Relaxed surfaces of Ni5TaTe2 (I4/mmm)

Miller indices refer to the conventional cell with roughly a = 3.6 Å, c = 19.8 Å. A slab's termination, or an adsorbate's site, needn't be the most stable one. Unless it was free, the lattice is the bulk crystal's, which may come from another functional.

A (001) slab (10 Ni, 2 Ta and 4 Te atoms), relaxed in r2SCAN+rVV10:
16
Lattice="3.7205 0 0 0 3.7205 0 0 0 31.1175" pbc="T T F"
Te 0 0 7.439
Ni 1.86 0 9.117
Ni 0 1.86 9.117
Ni 0 0 10.834
Ta 1.86 1.86 10.835
Ni 1.86 0 12.55
Ni 0 1.86 12.55
Te 0 0 14.232
Te 1.86 1.86 16.886
Ni 1.86 0 18.568
Ni 0 1.86 18.568
Ta 0 0 20.282
Ni 1.86 1.86 20.283
Ni 1.86 0 22
Ni 0 1.86 22
Te 1.86 1.86 23.679
